Relaxed structures: Pm-3m PdCu3(100) on R-3m NaYS2(10-14)

5 cells of PdCu3(100) on 2 of NaYS2(10-14), with [02-1] along [1-210]; the film is strained by −2.5% and −3.4% in the plane and +3.5% along its normal. The learned potential PET-MAD placed the film on the substrate, for up to three pairs of terminations. DFT then relaxed up to 6 Å on each side of the interface, with the rest of the substrate held and the rest of the film rigid, and the same atoms of each slab alone.

The interface (60 Cu, 14 Na, 20 Pd, 28 S and 14 Y atoms), relaxed in r2SCAN+rVV10:
136
Lattice="7.9174 0 0 0 7.9919 0 0 0 46.08" pbc="T T F"
S 1.982 6.346 6.768
S 5.941 6.346 6.768
Na 0.003 4.247 6.889
Na 3.962 4.247 6.889
S 1.98 2.053 6.966
S 5.938 2.053 6.966
Y 0.002 0.126 7.052
Y 3.96 0.126 7.052
S 0 0.292 9.692
S 3.959 0.292 9.692
Y 1.979 2.21 9.697
Y 5.938 2.21 9.697
Na 1.978 6.169 9.685
Na 5.936 6.169 9.685
S 3.958 4.085 9.787
S 7.916 4.085 9.787
Na 0 0.148 12.528
Na 3.959 0.148 12.528
S 1.979 2.248 12.458
S 5.938 2.248 12.458
Y 0 4.144 12.528
Y 3.959 4.144 12.528
S 1.979 6.041 12.599
S 5.938 6.041 12.599
Na 1.979 2.109 15.341
Na 5.938 2.109 15.341
S 0 4.208 15.27
S 3.959 4.208 15.27
Y 1.979 6.105 15.341
Y 5.938 6.105 15.341
S 0 0.01 15.411
S 3.959 0.01 15.411
S 1.979 6.169 18.082
S 5.938 6.169 18.082
Y 0 0.074 18.153
Y 3.959 0.074 18.153
S 1.979 1.971 18.224
S 5.938 1.971 18.224
Na 0 4.07 18.153
Na 3.959 4.07 18.153
S 0.019 0.135 20.881
S 3.968 0.141 20.868
Y 5.961 2.041 20.966
Y 1.989 2.052 20.965
S 3.981 3.933 21.045
Na 1.994 6.024 20.986
Na 5.95 6.024 20.983
S 0.011 3.944 21.064
Na 4.007 7.946 23.584
S 5.985 2.028 23.692
S 2 2.067 23.692
Na 0.036 7.931 23.66
Y 0.012 3.987 23.814
Y 3.97 3.951 23.778
S 2.023 5.881 24.013
S 5.947 5.889 24.002
Pd 6.855 1.526 26.035
Pd 2.1 2.939 26.046
Pd 0.547 6.165 26.105
Pd 5.383 4.607 26.16
Cu 2.941 5.389 26.229
Cu 6.08 7.061 26.163
Cu 4.488 2.221 26.346
Pd 3.659 7.827 26.307
Cu 1.277 0.59 26.362
Cu 7.711 3.81 26.573
Cu 3.709 3.825 28.046
Cu 7.621 7.812 28.038
Cu 5.321 0.606 28.078
Cu 2.91 1.447 28.125
Cu 0.539 2.164 28.126
Cu 6.055 3.001 28.137
Cu 1.401 4.609 28.116
Cu 6.892 5.477 28.123
Cu 4.504 6.195 28.087
Cu 2.082 6.993 28.117
Cu 1.33 0.613 30.002
Pd 6.87 1.41 30.004
Cu 4.498 2.214 30
Pd 2.128 3.015 30.003
Cu 7.67 3.813 29.977
Pd 5.294 4.615 29.992
Cu 2.922 5.415 30.001
Pd 0.54 6.213 30.004
Cu 6.08 7.012 30.001
Pd 3.708 7.81 29.986
Cu 5.29 0.616 31.887
Cu 2.915 1.415 31.887
Cu 0.54 2.214 31.887
Cu 6.082 3.014 31.887
Cu 3.707 3.813 31.887
Cu 1.331 4.612 31.887
Cu 6.873 5.411 31.887
Cu 4.498 6.21 31.887
Cu 2.123 7.01 31.887
Cu 7.665 7.809 31.887
Cu 1.331 0.616 33.784
Pd 6.873 1.415 33.784
Cu 4.498 2.214 33.784
Pd 2.123 3.014 33.784
Cu 7.665 3.813 33.784
Pd 5.29 4.612 33.784
Cu 2.915 5.411 33.784
Pd 0.54 6.21 33.784
Cu 6.082 7.01 33.784
Pd 3.707 7.809 33.784
Cu 5.287 0.614 35.651
Cu 2.908 1.411 35.652
Cu 0.537 2.212 35.651
Cu 6.074 3.01 35.652
Cu 3.704 3.81 35.651
Cu 1.324 4.608 35.652
Cu 6.871 5.409 35.651
Cu 4.491 6.206 35.652
Cu 2.12 7.007 35.651
Cu 7.658 7.805 35.652
Cu 1.33 0.614 37.531
Pd 6.871 1.413 37.543
Cu 4.497 2.212 37.531
Pd 2.12 3.011 37.543
Cu 7.664 3.811 37.531
Pd 5.287 4.609 37.543
Cu 2.914 5.409 37.531
Pd 0.537 6.208 37.543
Cu 6.08 7.007 37.531
Pd 3.704 7.806 37.543
Cu 5.29 0.612 39.387
Cu 2.915 1.413 39.383
Cu 0.54 2.21 39.387
Cu 6.082 3.011 39.383
Cu 3.707 3.809 39.387
Cu 1.331 4.609 39.383
Cu 6.874 5.407 39.387
Cu 4.498 6.208 39.383
Cu 2.123 7.005 39.387
Cu 7.665 7.806 39.383

The strained slab of Pm-3m PdCu3(100) alone (60 Cu and 20 Pd atoms), relaxed in r2SCAN+rVV10:
80
Lattice="7.9174 0 0 0 7.9919 0 0 0 26.88" pbc="T T F"
Pd 6.894 1.423 6.844
Pd 2.143 3.022 6.844
Pd 5.311 4.62 6.844
Pd 0.56 6.218 6.844
Pd 3.727 7.817 6.844
Cu 1.352 0.624 6.987
Cu 4.519 2.222 6.987
Cu 7.686 3.821 6.987
Cu 2.935 5.419 6.987
Cu 6.102 7.017 6.987
Cu 5.311 0.624 8.744
Cu 2.935 1.423 8.745
Cu 0.56 2.223 8.744
Cu 6.102 3.022 8.745
Cu 3.727 3.821 8.744
Cu 1.352 4.62 8.745
Cu 6.894 5.419 8.744
Cu 4.519 6.218 8.745
Cu 2.144 7.018 8.744
Cu 7.686 7.817 8.745
Cu 1.352 0.625 10.641
Pd 6.894 1.424 10.647
Cu 4.519 2.223 10.641
Pd 2.143 3.022 10.647
Cu 7.686 3.821 10.641
Pd 5.31 4.621 10.647
Cu 2.935 5.42 10.641
Pd 0.56 6.219 10.647
Cu 6.102 7.018 10.641
Pd 3.727 7.817 10.647
Cu 5.311 0.625 12.525
Cu 2.935 1.424 12.525
Cu 0.56 2.223 12.525
Cu 6.102 3.023 12.525
Cu 3.727 3.822 12.525
Cu 1.352 4.621 12.525
Cu 6.894 5.42 12.525
Cu 4.519 6.219 12.525
Cu 2.143 7.019 12.525
Cu 7.686 7.818 12.525
Cu 1.352 0.625 14.422
Pd 6.894 1.424 14.422
Cu 4.519 2.223 14.422
Pd 2.143 3.023 14.422
Cu 7.686 3.822 14.422
Pd 5.311 4.621 14.422
Cu 2.935 5.42 14.422
Pd 0.56 6.219 14.422
Cu 6.102 7.019 14.422
Pd 3.727 7.818 14.422
Cu 5.308 0.623 16.29
Cu 2.928 1.42 16.291
Cu 0.557 2.221 16.29
Cu 6.095 3.019 16.291
Cu 3.724 3.819 16.29
Cu 1.344 4.617 16.291
Cu 6.891 5.418 16.29
Cu 4.511 6.215 16.291
Cu 2.141 7.016 16.29
Cu 7.678 7.814 16.291
Cu 1.351 0.623 18.169
Pd 6.891 1.422 18.182
Cu 4.517 2.221 18.169
Pd 2.141 3.02 18.182
Cu 7.684 3.82 18.169
Pd 5.308 4.618 18.182
Cu 2.934 5.418 18.169
Pd 0.557 6.217 18.182
Cu 6.101 7.016 18.169
Pd 3.724 7.815 18.182
Cu 5.311 0.621 20.026
Cu 2.935 1.422 20.022
Cu 0.56 2.219 20.026
Cu 6.102 3.02 20.022
Cu 3.727 3.818 20.026
Cu 1.351 4.618 20.022
Cu 6.894 5.416 20.026
Cu 4.519 6.217 20.022
Cu 2.144 7.014 20.026
Cu 7.685 7.815 20.022

The interface (60 Cu, 14 Na, 20 Pd, 28 S and 14 Y atoms), relaxed in r2SCAN+rVV10:
136
Lattice="7.9174 0 0 0 7.9919 0 0 0 46.08" pbc="T T F"
S 1.982 6.346 6.791
S 5.941 6.346 6.791
Na 0.003 4.247 6.913
Na 3.962 4.247 6.913
S 1.98 2.053 6.99
S 5.938 2.053 6.99
Y 0.002 0.126 7.075
Y 3.96 0.126 7.075
S 0 0.292 9.716
S 3.959 0.292 9.716
Y 1.979 2.21 9.72
Y 5.938 2.21 9.72
Na 1.978 6.169 9.709
Na 5.936 6.169 9.709
S 3.958 4.085 9.811
S 7.916 4.085 9.811
S 1.979 2.248 12.481
S 5.938 2.248 12.481
Na 0 0.148 12.552
Na 3.959 0.148 12.552
Y 0 4.144 12.552
Y 3.959 4.144 12.552
S 1.979 6.041 12.623
S 5.938 6.041 12.623
S 0 4.208 15.293
S 3.959 4.208 15.293
S 0 0.01 15.435
S 3.959 0.01 15.435
Na 1.979 2.109 15.364
Na 5.938 2.109 15.364
Y 1.979 6.105 15.364
Y 5.938 6.105 15.364
S 1.979 6.169 18.106
S 5.938 6.169 18.106
Y 0 0.074 18.176
Y 3.959 0.074 18.176
S 1.979 1.971 18.247
S 5.938 1.971 18.247
Na 0 4.07 18.176
Na 3.959 4.07 18.176
S 0.002 0.139 20.894
S 3.962 0.138 20.905
Y 1.985 2.037 20.989
Y 5.938 2.044 20.986
S 0.005 3.93 21.01
Na 1.986 6.023 20.98
Na 5.936 6.025 20.982
S 3.96 3.927 21.063
Na 0.005 7.947 23.629
Na 3.966 7.95 23.649
Y 0.003 4.026 23.706
S 1.978 2.079 23.764
S 5.971 2.076 23.751
Y 3.963 4.012 23.807
S 1.969 5.901 23.935
S 5.944 5.899 23.942
Cu 5.566 0.721 26.114
Cu 3.171 1.6 26.091
Cu 0.827 2.315 26.082
Cu 6.306 3.063 26.078
Cu 1.613 4.772 26.096
Cu 7.071 5.537 26.103
Cu 4.736 6.268 26.079
Cu 2.317 7.148 26.061
Cu 7.9 7.934 26.339
Cu 3.967 3.92 26.437
Pd 7.912 3.927 27.91
Cu 3.949 7.918 27.876
Pd 1.624 0.74 28.021
Cu 7.143 1.534 28.037
Pd 3.145 5.581 28.048
Cu 0.765 6.323 28.033
Pd 6.283 7.111 28.041
Pd 4.768 2.271 28.056
Cu 2.357 3.136 28.07
Cu 5.55 4.717 28.082
Cu 5.537 0.716 29.94
Cu 3.167 1.519 29.932
Cu 0.785 2.334 29.909
Cu 6.345 3.124 29.912
Cu 3.95 3.923 29.922
Cu 1.561 4.726 29.908
Cu 7.125 5.516 29.911
Cu 4.733 6.33 29.936
Cu 2.365 7.136 29.934
Cu 7.913 7.924 29.915
Pd 1.576 0.728 31.815
Cu 7.118 1.527 31.815
Pd 4.743 2.326 31.815
Cu 2.368 3.125 31.815
Pd 7.91 3.925 31.815
Cu 5.535 4.724 31.815
Pd 3.159 5.523 31.815
Cu 0.784 6.322 31.815
Pd 6.326 7.121 31.815
Cu 3.951 7.92 31.815
Cu 5.535 0.728 33.712
Cu 3.159 1.527 33.712
Cu 0.784 2.326 33.712
Cu 6.326 3.125 33.712
Cu 3.951 3.925 33.712
Cu 1.576 4.724 33.712
Cu 7.118 5.523 33.712
Cu 4.743 6.322 33.712
Cu 2.368 7.121 33.712
Cu 7.91 7.92 33.712
Pd 1.577 0.727 35.583
Cu 7.118 1.526 35.574
Pd 4.744 2.325 35.583
Cu 2.368 3.125 35.574
Pd 7.911 3.924 35.583
Cu 5.535 4.723 35.574
Pd 3.161 5.522 35.583
Cu 0.784 6.321 35.574
Pd 6.328 7.12 35.583
Cu 3.951 7.92 35.574
Cu 5.535 0.726 37.466
Cu 3.16 1.525 37.467
Cu 0.785 2.325 37.466
Cu 6.327 3.124 37.467
Cu 3.952 3.923 37.466
Cu 1.577 4.722 37.467
Cu 7.119 5.522 37.466
Cu 4.744 6.321 37.467
Cu 2.368 7.12 37.466
Cu 7.911 7.919 37.467
Cu 7.119 1.524 39.21
Cu 2.369 3.122 39.21
Cu 5.536 4.721 39.21
Cu 0.785 6.319 39.21
Cu 3.952 7.917 39.21
Pd 1.577 0.725 39.385
Pd 4.744 2.323 39.385
Pd 7.91 3.921 39.385
Pd 3.16 5.52 39.385
Pd 6.327 7.118 39.385

The strained slab of Pm-3m PdCu3(100) alone (60 Cu and 20 Pd atoms), relaxed in r2SCAN+rVV10:
80
Lattice="7.9174 0 0 0 7.9919 0 0 0 26.88" pbc="T T F"
Cu 5.546 0.732 6.832
Cu 3.171 1.531 6.828
Cu 0.796 2.33 6.832
Cu 6.338 3.13 6.828
Cu 3.963 3.929 6.832
Cu 1.587 4.728 6.828
Cu 7.13 5.527 6.832
Cu 4.754 6.326 6.828
Cu 2.379 7.126 6.832
Cu 0.004 7.925 6.828
Pd 1.587 0.732 8.67
Cu 7.13 1.532 8.675
Pd 4.754 2.331 8.67
Cu 2.379 3.13 8.675
Pd 0.004 3.929 8.67
Cu 5.546 4.728 8.675
Pd 3.171 5.527 8.67
Cu 0.796 6.327 8.675
Pd 6.338 7.126 8.67
Cu 3.963 7.925 8.675
Cu 5.546 0.733 10.568
Cu 3.171 1.532 10.568
Cu 0.796 2.331 10.568
Cu 6.338 3.13 10.568
Cu 3.963 3.929 10.568
Cu 1.587 4.729 10.568
Cu 7.13 5.528 10.568
Cu 4.755 6.327 10.568
Cu 2.379 7.126 10.568
Cu 0.004 7.925 10.568
Pd 1.588 0.733 12.456
Cu 7.13 1.532 12.456
Pd 4.755 2.332 12.456
Cu 2.38 3.131 12.456
Pd 0.004 3.93 12.456
Cu 5.547 4.729 12.456
Pd 3.171 5.528 12.456
Cu 0.796 6.327 12.456
Pd 6.338 7.127 12.456
Cu 3.963 7.926 12.456
Cu 5.547 0.733 14.353
Cu 3.171 1.532 14.353
Cu 0.796 2.332 14.353
Cu 6.338 3.131 14.353
Cu 3.963 3.93 14.353
Cu 1.588 4.729 14.353
Cu 7.13 5.528 14.353
Cu 4.755 6.327 14.353
Cu 2.38 7.127 14.353
Cu 0.004 7.926 14.353
Pd 1.589 0.732 16.224
Cu 7.13 1.532 16.216
Pd 4.756 2.331 16.224
Cu 2.38 3.13 16.216
Pd 0.006 3.929 16.224
Cu 5.547 4.728 16.216
Pd 3.173 5.527 16.224
Cu 0.796 6.327 16.216
Pd 6.34 7.126 16.224
Cu 3.963 7.925 16.216
Cu 5.547 0.732 18.107
Cu 3.172 1.531 18.109
Cu 0.797 2.33 18.107
Cu 6.339 3.129 18.109
Cu 3.964 3.929 18.107
Cu 1.589 4.728 18.109
Cu 7.131 5.527 18.107
Cu 4.756 6.326 18.109
Cu 2.38 7.125 18.107
Cu 0.005 7.924 18.109
Cu 7.131 1.529 19.851
Cu 2.381 3.128 19.851
Cu 5.548 4.726 19.851
Cu 0.797 6.324 19.851
Cu 3.964 7.923 19.851
Pd 1.589 0.73 20.026
Pd 4.755 2.329 20.026
Pd 0.005 3.927 20.026
Pd 3.172 5.525 20.026
Pd 6.339 7.124 20.026
